Relaxed structures from a DFT study of these cases:
- O in place of one Si atom in the top plane of the Si-terminated C49-TiSi2(021) surface; axes a < c < b
- O in place of one Si atom 0.3 Å below the Si-terminated C49-TiSi2(021) surface; axes a < c < b
- O in place of one Si atom 5.1 Å below the Si-terminated C49-TiSi2(021) surface; axes a < c < b
- O in place of one Si atom 5.4 Å below the Si-terminated C49-TiSi2(021) surface; axes a < c < b

They can include metastable forms, forms that only their symmetry keeps from distorting, and reference structures, such as a clean host or a free molecule. Many lattices were held, and may come from another functional. Learned potentials proposed many of the starting structures, and made any amorphous part.

A slab (1 O, 47 Si and 24 Ti atoms), relaxed in rev-vdW-DF2 with the first 24 atoms held:
72
Lattice="9.3262 0 0 -3.2944 8.7249 0 0 0 25.3" pbc="T T F"
Si 5.663 0.383 5.5
Si 7.674 3.291 5.5
Si 0.358 6.2 5.5
Si 3.088 2.163 5.871
Si 5.099 5.072 5.871
Si -2.217 7.98 5.871
Ti 8.273 0.728 6.526
Ti 0.958 3.636 6.526
Ti 2.968 6.545 6.526
Ti 5.544 2.615 6.798
Ti -1.771 5.523 6.798
Ti 0.239 8.431 6.798
Si 1.403 1.179 7.454
Si 3.414 4.087 7.454
Si 5.425 6.996 7.454
Si 6.144 0.051 7.824
Si 8.154 2.959 7.824
Si 0.839 5.868 7.824
Si 4.296 1.328 8.66
Si 6.307 4.237 8.66
Si -1.009 7.145 8.66
Si 9.037 0.2 9.031
Si 1.721 3.109 9.031
Si 3.732 6.017 9.031
Ti 6.914 1.665 9.703
Ti -0.401 4.577 9.699
Ti 1.613 7.482 9.703
Ti 2.174 0.644 10.01
Ti 4.189 3.556 10.005
Ti 6.196 6.46 10.009
Si 0.044 2.118 10.625
Si 2.062 5.024 10.633
Si 4.071 7.927 10.64
Si 4.778 0.994 10.987
Si 6.783 3.906 10.984
Si -0.53 6.814 10.984
Si 2.957 2.264 11.861
Si 4.957 5.171 11.872
Si -2.356 8.068 11.879
Si 7.67 1.143 12.223
Si 0.352 4.062 12.216
Si 2.371 6.953 12.235
Ti 5.545 2.615 12.845
Ti -1.78 5.524 12.834
Ti 0.248 8.421 12.843
Ti 0.818 1.594 13.117
Ti 2.83 4.504 13.15
Ti 4.825 7.393 13.188
Si 6.001 0.142 13.81
Si 7.994 3.074 13.792
Si 0.683 5.963 13.808
Si 3.487 1.863 14.187
Si 5.476 4.819 14.225
Si -1.796 7.692 14.218
Si 9.003 0.331 14.974
Si 1.631 3.14 14.976
Si 3.64 6.009 15.174
Si 6.295 2.108 15.447
Si -1.068 5.027 15.452
Si 1.02 7.887 15.502
Ti 2.169 0.66 16.02
Ti 4.141 3.512 15.979
Ti 6.12 6.552 16.069
Ti -0.539 2.558 16.23
Ti 1.39 5.355 16.215
Ti 3.598 8.373 16.252
Si 4.745 1.038 17.008
Si 6.641 3.985 16.988
Si -0.621 6.867 17.026
Si 1.876 3.058 17.303
Si -0.048 0.331 17.422
O 5.087 7.576 17.485

A slab (1 O, 47 Si and 24 Ti atoms), relaxed in rev-vdW-DF2 with the first 24 atoms held:
72
Lattice="9.3262 0 0 -3.2944 8.7249 0 0 0 25.3" pbc="T T F"
Si 5.663 0.383 5.5
Si 7.674 3.291 5.5
Si 0.358 6.2 5.5
Si 3.088 2.163 5.871
Si 5.099 5.072 5.871
Si -2.217 7.98 5.871
Ti 8.273 0.728 6.526
Ti 0.958 3.636 6.526
Ti 2.968 6.545 6.526
Ti 5.544 2.615 6.798
Ti -1.771 5.523 6.798
Ti 0.239 8.431 6.798
Si 1.403 1.179 7.454
Si 3.414 4.087 7.454
Si 5.425 6.996 7.454
Si 6.144 0.051 7.824
Si 8.154 2.959 7.824
Si 0.839 5.868 7.824
Si 4.296 1.328 8.66
Si 6.307 4.237 8.66
Si -1.009 7.145 8.66
Si 9.037 0.2 9.031
Si 1.721 3.109 9.031
Si 3.732 6.017 9.031
Ti 6.914 1.668 9.702
Ti -0.402 4.576 9.702
Ti 1.609 7.484 9.697
Ti 2.171 0.648 10.011
Ti 4.189 3.553 10.005
Ti 6.199 6.459 10.005
Si 0.043 2.12 10.636
Si 2.057 5.027 10.631
Si 4.067 7.933 10.632
Si 4.777 0.996 10.989
Si 6.785 3.906 10.99
Si -0.528 6.813 10.989
Si 2.936 2.272 11.853
Si 4.965 5.164 11.869
Si -2.372 8.084 11.853
Si 7.667 1.146 12.225
Si 0.352 4.055 12.225
Si 2.371 6.957 12.226
Ti 0.239 8.431 12.826
Ti 5.55 2.593 12.863
Ti -1.749 5.525 12.863
Ti 2.827 4.506 13.135
Ti 4.826 7.397 13.135
Ti 0.796 1.599 13.166
Si 6.003 0.138 13.829
Si 8.002 3.065 13.827
Si 0.708 5.968 13.829
Si 3.43 1.903 14.176
Si 5.528 4.775 14.2
Si -1.853 7.753 14.176
Si 8.865 0.257 15.015
Si 1.607 3.248 15.014
Si 3.727 6.021 15.077
Si 0.894 7.978 15.353
Si 6.295 2.084 15.503
Si -1.009 5.009 15.503
Ti 4.15 3.546 15.95
Ti 6.191 6.498 15.95
Ti 2.086 0.707 15.994
Ti -0.51 2.501 16.3
Ti 1.608 5.688 16.484
Ti 3.288 8.119 16.485
Si 4.589 1.128 16.955
Si 6.662 3.991 16.991
Si -0.718 6.942 16.956
Si 9.059 0.031 17.328
Si 1.887 3.148 17.328
O 2.468 6.89 17.61

A slab (1 O, 47 Si and 24 Ti atoms), relaxed in rev-vdW-DF2 with the first 24 atoms held:
72
Lattice="9.3262 0 0 -3.2944 8.7249 0 0 0 25.3" pbc="T T F"
Si 5.663 0.383 5.5
Si 7.674 3.291 5.5
Si 0.358 6.2 5.5
Si 3.088 2.163 5.871
Si 5.099 5.072 5.871
Si -2.217 7.98 5.871
Ti 8.273 0.728 6.526
Ti 0.958 3.636 6.526
Ti 2.968 6.545 6.526
Ti 5.544 2.615 6.798
Ti -1.771 5.523 6.798
Ti 0.239 8.431 6.798
Si 1.403 1.179 7.454
Si 3.414 4.087 7.454
Si 5.425 6.996 7.454
Si 6.144 0.051 7.824
Si 8.154 2.959 7.824
Si 0.839 5.868 7.824
Si 4.296 1.328 8.66
Si 6.307 4.237 8.66
Si -1.009 7.145 8.66
Si 9.037 0.2 9.031
Si 1.721 3.109 9.031
Si 3.732 6.017 9.031
Ti 6.913 1.669 9.701
Ti -0.404 4.578 9.698
Ti 1.607 7.484 9.701
Ti 2.172 0.644 10.004
Ti 4.186 3.557 10.004
Ti 6.195 6.463 10.011
Si 0.047 2.12 10.63
Si 2.054 5.024 10.63
Si 4.068 7.933 10.632
Si 4.778 0.995 10.982
Si 6.791 3.903 10.988
Si -0.526 6.809 10.988
Si 2.953 2.257 11.863
Si 4.973 5.158 11.88
Si -2.342 8.068 11.88
Si 7.671 1.143 12.215
Si 0.347 4.058 12.223
Si 2.367 6.961 12.215
Ti 5.541 2.605 12.838
Ti 0.247 8.437 12.838
Ti -1.763 5.517 12.859
Ti 0.809 1.591 13.128
Ti 2.819 4.498 13.128
Ti 4.832 7.405 13.139
Si 5.991 0.156 13.811
Si 7.969 3.05 13.831
Si 0.688 6.009 13.831
Si 3.456 1.909 14.208
Si 5.516 4.766 14.226
Si -1.784 7.698 14.225
Si 8.975 0.253 14.995
Si 1.553 3.225 14.95
Si 3.661 6.056 14.995
Si 6.236 2.049 15.473
Si -1.026 5.008 15.479
Si 1.013 7.984 15.473
Ti 6.155 6.491 16.013
Ti 2.156 0.76 16.077
Ti 4.073 3.532 16.077
Ti 3.551 8.291 16.201
Ti -0.568 2.487 16.255
Ti 1.494 5.47 16.255
Si 6.675 3.96 17.002
Si -0.62 6.898 17.002
Si 9.177 0.124 17.329
Si 3.853 5.913 17.329
O 3.09 2.162 17.379
Si 1.682 3.136 17.384

A slab (1 O, 47 Si and 24 Ti atoms), relaxed in rev-vdW-DF2 with the first 24 atoms held:
72
Lattice="9.3262 0 0 -3.2944 8.7249 0 0 0 25.3" pbc="T T F"
Si 5.663 0.383 5.5
Si 7.674 3.291 5.5
Si 0.358 6.2 5.5
Si 3.088 2.163 5.871
Si 5.099 5.072 5.871
Si -2.217 7.98 5.871
Ti 8.273 0.728 6.526
Ti 0.958 3.636 6.526
Ti 2.968 6.545 6.526
Ti 5.544 2.615 6.798
Ti -1.771 5.523 6.798
Ti 0.239 8.431 6.798
Si 1.403 1.179 7.454
Si 3.414 4.087 7.454
Si 5.425 6.996 7.454
Si 6.144 0.051 7.824
Si 8.154 2.959 7.824
Si 0.839 5.868 7.824
Si 4.296 1.328 8.66
Si 6.307 4.237 8.66
Si -1.009 7.145 8.66
Si 9.037 0.2 9.031
Si 1.721 3.109 9.031
Si 3.732 6.017 9.031
Ti 6.918 1.665 9.65
Ti -0.397 4.584 9.691
Ti 1.603 7.477 9.691
Ti 2.193 0.639 9.994
Ti 4.182 3.556 9.984
Ti 6.209 6.447 9.994
Si 0.034 2.082 10.647
Si 2.053 5.028 10.638
Si 4.096 7.957 10.647
Si 4.809 0.995 10.979
Si 6.8 3.874 10.979
Si -0.542 6.822 10.989
Si -2.405 8.11 11.843
Si 2.967 2.259 11.863
Si 4.966 5.152 11.863
Si 0.306 3.99 12.22
Si 2.407 7.03 12.22
Ti 5.459 2.674 12.821
Ti -1.774 5.49 12.838
Ti 0.269 8.445 12.838
O 7.138 1.512 12.964
Ti 0.894 1.585 13.14
Ti 2.808 4.506 13.14
Ti 4.865 7.329 13.14
Si 6.139 0.246 13.806
Si 7.97 2.894 13.806
Si 0.698 5.965 13.781
Si 3.495 1.895 14.22
Si 5.494 4.787 14.22
Si -1.793 7.687 14.189
Si 8.968 0.248 14.967
Si 1.61 3.175 14.992
Si 3.63 6.097 14.991
Si -1.033 4.999 15.422
Si 0.99 7.925 15.422
Si 6.206 2.157 15.753
Ti 2.118 0.677 16.007
Ti 4.084 3.624 16.025
Ti 6.147 6.504 16.007
Ti -0.558 2.512 16.252
Ti 1.473 5.429 16.274
Ti 3.484 8.36 16.252
Si -0.598 6.861 16.98
Si 4.582 0.954 17.102
Si 6.758 4.102 17.102
Si 9.142 0.127 17.295
Si 1.815 3.032 17.31
Si 3.836 5.956 17.309

A slab (1 O, 47 Si and 24 Ti atoms), relaxed in rev-vdW-DF2 with the first 24 atoms held:
72
Lattice="9.3262 0 0 -3.2944 8.7249 0 0 0 25.3" pbc="T T F"
Si 5.663 0.383 5.5
Si 7.674 3.291 5.5
Si 0.358 6.2 5.5
Si 3.088 2.163 5.871
Si 5.099 5.072 5.871
Si -2.217 7.98 5.871
Ti 8.273 0.728 6.526
Ti 0.958 3.636 6.526
Ti 2.968 6.545 6.526
Ti 5.544 2.615 6.798
Ti -1.771 5.523 6.798
Ti 0.239 8.431 6.798
Si 1.403 1.179 7.454
Si 3.414 4.087 7.454
Si 5.425 6.996 7.454
Si 6.144 0.051 7.824
Si 8.154 2.959 7.824
Si 0.839 5.868 7.824
Si 4.296 1.328 8.66
Si 6.307 4.237 8.66
Si -1.009 7.145 8.66
Si 9.037 0.2 9.031
Si 1.721 3.109 9.031
Si 3.732 6.017 9.031
Ti 6.913 1.667 9.642
Ti -0.404 4.591 9.685
Ti 1.593 7.471 9.691
Ti 2.182 0.643 9.997
Ti 4.185 3.547 10.002
Ti 6.2 6.448 9.99
Si 0.047 2.122 10.598
Si 2.057 5.02 10.627
Si 4.081 7.98 10.67
Si 4.852 0.966 11.004
Si 6.808 3.889 10.975
Si -0.56 6.827 10.983
Si -2.429 8.108 11.841
Si 2.98 2.231 11.879
Si 4.975 5.143 11.869
Si 0.354 4.069 12.212
Si 2.376 6.978 12.205
O 7.759 1.778 12.788
Ti -1.771 5.527 12.843
Ti 0.227 8.422 12.836
Ti 5.642 2.562 12.851
Ti 0.72 1.607 13.114
Ti 2.829 4.503 13.128
Ti 4.826 7.345 13.153
Si 5.997 0.121 13.823
Si 0.683 5.965 13.809
Si 8.019 3.096 13.867
Si 3.515 1.884 14.209
Si 5.503 4.766 14.203
Si -1.835 7.709 14.187
Si 8.933 0.264 15.007
Si 1.619 3.158 14.964
Si 3.633 6.065 14.994
Si 0.993 7.927 15.437
Si 6.279 2.118 15.522
Si -1.04 5.064 15.537
Ti 2.117 0.681 15.987
Ti 4.124 3.585 16.011
Ti 6.123 6.508 15.998
Ti -0.542 2.523 16.295
Ti 1.475 5.419 16.269
Ti 3.491 8.325 16.278
Si 4.677 1.05 17.036
Si -0.581 6.934 17.045
Si 6.681 3.985 17.065
Si 9.16 0.116 17.324
Si 1.829 3.02 17.291
Si 3.843 5.924 17.311

A slab (1 O, 47 Si and 24 Ti atoms), relaxed in rev-vdW-DF2 with the first 24 atoms held:
72
Lattice="9.3262 0 0 -3.2944 8.7249 0 0 0 25.3" pbc="T T F"
Si 5.663 0.383 5.5
Si 7.674 3.291 5.5
Si 0.358 6.2 5.5
Si 3.088 2.163 5.871
Si 5.099 5.072 5.871
Si -2.217 7.98 5.871
Ti 8.273 0.728 6.526
Ti 0.958 3.636 6.526
Ti 2.968 6.545 6.526
Ti 5.544 2.615 6.798
Ti -1.771 5.523 6.798
Ti 0.239 8.431 6.798
Si 1.403 1.179 7.454
Si 3.414 4.087 7.454
Si 5.425 6.996 7.454
Si 6.144 0.051 7.824
Si 8.154 2.959 7.824
Si 0.839 5.868 7.824
Si 4.296 1.328 8.66
Si 6.307 4.237 8.66
Si -1.009 7.145 8.66
Si 9.037 0.2 9.031
Si 1.721 3.109 9.031
Si 3.732 6.017 9.031
Ti 6.885 1.688 9.671
Ti -0.399 4.583 9.703
Ti 1.603 7.479 9.704
Ti 2.183 0.642 9.978
Ti 4.175 3.561 10.02
Ti 6.202 6.456 9.978
Si 0.037 2.09 10.629
Si 2.046 5.033 10.628
Si 4.089 7.952 10.629
Si 4.775 1.003 10.983
Si 6.78 3.904 10.983
Si -0.661 6.905 10.985
Si 2.908 2.213 11.874
Si 4.989 5.223 11.874
Si 7.605 1.19 12.198
Si 0.348 4.049 12.211
Si 2.366 6.969 12.211
O -2.579 8.231 12.595
Ti 5.528 2.626 12.849
Ti -1.75 5.468 12.853
Ti 0.298 8.43 12.853
Ti 0.728 1.492 13.135
Ti 2.83 4.491 13.121
Ti 4.893 7.517 13.135
Si 5.999 0.159 13.818
Si 8.002 3.056 13.818
Si 0.685 5.974 13.796
Si -1.835 7.716 14.136
Si 3.488 1.877 14.217
Si 5.508 4.799 14.217
Si 1.607 3.165 14.97
Si 3.639 6.103 14.97
Si 8.927 0.276 15.122
Si 6.263 2.117 15.496
Si -1.039 5.02 15.457
Si 0.969 7.924 15.457
Ti 2.092 0.684 15.982
Ti 4.106 3.609 15.984
Ti 6.131 6.526 15.982
Ti -0.55 2.551 16.305
Ti 1.472 5.43 16.256
Ti 3.451 8.338 16.305
Si 4.651 1.054 17.038
Si 6.689 4.001 17.037
Si -0.659 6.903 16.991
Si 1.837 3.036 17.3
Si 3.841 5.934 17.3
Si 9.143 0.126 17.409

A slab (1 O, 47 Si and 24 Ti atoms), relaxed in rev-vdW-DF2 with the first 24 atoms held:
72
Lattice="9.3262 0 0 -3.2944 8.7249 0 0 0 25.3" pbc="T T F"
Si 5.663 0.383 5.5
Si 7.674 3.291 5.5
Si 0.358 6.2 5.5
Si 3.088 2.163 5.871
Si 5.099 5.072 5.871
Si -2.217 7.98 5.871
Ti 8.273 0.728 6.526
Ti 0.958 3.636 6.526
Ti 2.968 6.545 6.526
Ti 5.544 2.615 6.798
Ti -1.771 5.523 6.798
Ti 0.239 8.431 6.798
Si 1.403 1.179 7.454
Si 3.414 4.087 7.454
Si 5.425 6.996 7.454
Si 6.144 0.051 7.824
Si 8.154 2.959 7.824
Si 0.839 5.868 7.824
Si 4.296 1.328 8.66
Si 6.307 4.237 8.66
Si -1.009 7.145 8.66
Si 9.037 0.2 9.031
Si 1.721 3.109 9.031
Si 3.732 6.017 9.031
Ti 6.9 1.677 9.694
Ti -0.402 4.586 9.717
Ti 1.6 7.481 9.717
Ti 2.117 0.581 10.021
Ti 4.188 3.552 10.018
Ti 6.236 6.54 10.021
Si 0.051 2.098 10.645
Si 2.06 5.023 10.647
Si 4.086 7.935 10.645
Si 4.796 0.973 10.992
Si 6.815 3.893 10.992
Si -0.567 6.839 11.078
O -2.025 7.847 11.249
Si 2.969 2.197 11.896
Si 5.026 5.17 11.897
Si 7.728 1.104 12.221
Si 0.391 4.021 12.252
Si 2.408 6.939 12.253
Ti 5.592 2.581 12.854
Ti -1.713 5.438 12.908
Ti 0.339 8.406 12.908
Ti 2.871 4.462 13.14
Ti 0.84 1.556 13.156
Ti 4.871 7.389 13.156
Si 6.059 0.128 13.835
Si 8.052 3.011 13.834
Si 0.739 5.936 13.841
Si -1.844 7.722 14.109
Si 3.549 1.858 14.246
Si 5.547 4.746 14.247
Si 9.002 0.224 15.013
Si 1.675 3.134 15.008
Si 3.692 6.049 15.008
Si 6.322 2.076 15.504
Si -0.982 4.978 15.485
Si 1.027 7.884 15.486
Ti 2.168 0.62 16.027
Ti 4.169 3.564 16.041
Ti 6.217 6.477 16.027
Ti -0.485 2.474 16.288
Ti 1.539 5.383 16.306
Ti 3.545 8.303 16.288
Si -0.555 6.83 17.039
Si 4.736 1.009 17.058
Si 6.761 3.938 17.057
Si 9.201 0.087 17.341
Si 1.884 2.98 17.331
Si 3.908 5.909 17.331
